Relaxed surfaces of Nb5Al2C3 (R-3m)

Miller indices refer to the conventional cell with roughly a = 3.1 Å, c = 49.5 Å. A slab's termination, or an adsorbate's site, needn't be the most stable one. Unless it was free, the lattice is the bulk crystal's, which may come from another functional.

A (01-12) slab (8 Al, 12 C and 20 Nb atoms), relaxed in r2SCAN:
40
Lattice="3.1101 0 0 0 16.6717 0 0 0 27.134" pbc="T T F"
Al 0 4.751 7.661
Nb 1.555 2.43 8.232
C 0 1.066 8.69
Nb 1.555 6.88 8.729
C 0 8.168 9.468
Nb 1.555 16.44 9.633
Al 1.555 4.475 10.183
C 0 14.92 10.215
Nb 1.555 9.159 10.591
Nb 0 2.155 10.725
Nb 1.555 13.734 11.053
Nb 0 6.634 11.221
C 1.555 0.804 11.462
Al 0 11.343 11.716
C 1.555 7.797 12.237
Nb 0 16.108 12.27
Al 0 4.186 12.75
C 1.555 14.672 12.948
Nb 0 8.902 13.297
Nb 1.555 1.859 13.368
Nb 1.555 6.319 13.837
Nb 0 13.362 13.766
C 0 0.55 14.186
Al 1.555 11.036 14.384
C 0 7.425 14.897
Nb 1.555 15.785 14.864
Al 1.555 3.878 15.418
C 0 14.417 15.672
Nb 1.555 8.587 15.913
Nb 0 1.487 16.081
Nb 1.555 13.066 16.409
Nb 0 6.062 16.543
C 1.555 0.301 16.919
Al 0 10.746 16.951
Nb 0 15.453 17.502
C 1.555 7.053 17.666
Nb 0 8.342 18.405
C 1.555 14.156 18.444
Nb 0 12.791 18.902
Al 1.555 10.47 19.473

A (0001) slab (2 Al, 3 C and 5 Nb atoms), relaxed in r2SCAN with the first 4 atoms held:
10
Lattice="3.1101 0 0 -1.5551 2.6935 0 0 0 29.1166" pbc="T T F"
Nb 0 0 12.194
C 1.555 0.898 13.516
Nb 0 1.796 14.761
Al 0 0 16.998
Al 0 0 7.408
Nb 1.555 0.898 9.619
C 0 1.796 10.868
Nb 0 1.796 19.258
C 1.555 0.898 20.515
Nb 0 0 21.691

A (01-15) slab (8 Al, 12 C and 20 Nb atoms), relaxed in r2SCAN with the first 19 atoms held:
40
Lattice="3.1101 0 0 1.5551 17.1719 0 0 0 26.4152" pbc="T T F"
Nb 3.11 10.705 10.944
Al 1.555 1.117 11.138
C 3.11 4.713 11.182
Al 1.555 8.31 11.226
Nb 1.555 15.894 11.419
C 3.11 14.458 11.961
Nb 1.555 5.68 12.374
Nb 1.555 12.947 12.482
Nb 3.11 3.042 12.59
C 3.11 11.436 13.003
Nb 1.555 10 13.544
Al 3.11 0.412 13.738
C 1.555 4.009 13.782
Al 3.11 7.606 13.826
Nb 3.11 15.19 14.019
C 1.555 13.754 14.561
Nb 3.11 4.976 14.974
Nb 3.11 12.243 15.082
Nb 1.555 2.338 15.189
Nb 3.11 4.398 7.638
C 1.555 5.518 8.496
Al 3.11 1.681 8.665
Nb 3.11 16.489 8.959
C 1.555 15.081 9.255
Nb 3.11 6.323 9.77
Nb 1.555 3.729 9.992
Nb 3.11 13.656 9.987
C 1.555 12.043 10.315
C 1.555 10.749 15.623
Nb 3.11 9.308 16.129
Al 1.555 6.934 16.336
Al 3.11 16.831 16.278
C 3.11 3.199 16.443
Nb 1.555 14.377 16.613
C 3.11 13.093 17.277
Nb 1.555 4.319 17.391
Nb 1.555 11.493 17.602
C 3.11 10.062 18.318
Nb 1.555 8.649 18.564
Al 3.11 6.266 18.767

A (10-11) slab (8 Al, 12 C and 20 Nb atoms), relaxed in r2SCAN with the first 18 atoms held:
40
Lattice="3.1101 0 0 -1.5551 16.599 0 0 0 27.7297" pbc="T T F"
Nb 1.555 9.664 11.496
Al 1.555 4.943 11.751
Nb 1.555 0.146 12.011
Al 0 11.948 12.271
Nb 0 7.226 12.527
Nb 0 2.757 12.769
C 1.555 15.473 12.979
C 1.555 8.518 13.356
C 1.555 1.563 13.733
Nb 0 14.279 13.943
Nb 0 9.81 14.185
Al 0 5.089 14.441
Nb 0 0.291 14.701
Al 1.555 12.093 14.961
Nb 1.555 7.372 15.216
Nb 1.555 2.903 15.459
C 0 15.619 15.669
C 0 8.664 16.046
Nb 0 2.434 7.616
C 1.555 1.219 8.26
Al 0 4.882 9.217
Nb 0 0.076 9.402
Nb 1.555 7.138 9.997
Nb 1.555 2.617 10.083
C 0 15.267 10.217
C 0 8.505 10.544
C 0 1.404 11.038
Nb 1.555 14.222 11.239
C 0 1.79 16.468
Nb 1.555 14.439 16.623
Nb 1.555 9.956 16.858
Al 1.555 5.274 17.062
Nb 1.555 0.407 17.292
Al 0 12.25 17.548
Nb 0 7.582 17.909
C 1.555 15.867 18.433
C 1.555 8.73 18.85
Nb 0 14.606 19.124
Nb 0 10.12 19.373
Al 1.555 12.403 20.057

A (01-18) slab (10 Al, 15 C and 25 Nb atoms), relaxed in r2SCAN:
50
Lattice="3.1101 0 0 0 18.0641 0 0 0 27.3032" pbc="T T F"
Nb 0 0.585 7.582
Nb 1.555 13.513 8.21
C 0 12.077 8.274
Al 0 15.871 8.292
C 1.555 1.557 8.571
Nb 1.555 10.575 8.8
C 0 8.945 8.903
Al 0 5.12 9.364
Nb 1.555 7.584 9.374
Nb 0 2.269 9.9
Nb 1.555 17.699 9.87
Nb 0 12.549 10.53
Al 1.555 14.962 10.648
C 1.555 11.047 10.849
C 0 0.495 11.173
Nb 0 9.488 11.218
C 1.555 7.932 11.463
Al 1.555 4.028 11.68
Nb 0 6.444 11.86
Nb 0 16.691 12.33
Nb 1.555 1.259 12.485
Nb 1.555 11.5 12.98
Al 0 13.91 13.074
C 0 10.005 13.343
Nb 1.555 8.425 13.652
C 1.555 17.457 13.652
C 0 6.845 13.96
Al 0 2.941 14.229
Nb 1.555 5.35 14.323
Nb 1.555 15.592 14.818
Nb 0 0.159 14.973
Nb 0 10.406 15.443
Al 1.555 12.823 15.623
C 1.555 8.919 15.84
Nb 0 7.363 16.085
C 0 16.356 16.13
C 1.555 5.804 16.455
Al 1.555 1.889 16.655
Nb 0 4.302 16.773
Nb 0 14.582 17.403
Nb 1.555 17.216 17.433
Nb 1.555 9.267 17.929
Al 0 11.73 17.939
C 0 7.906 18.4
Nb 1.555 6.276 18.503
C 1.555 15.294 18.732
Al 0 0.98 19.011
C 0 4.774 19.029
Nb 1.555 3.338 19.093
Nb 0 16.266 19.722
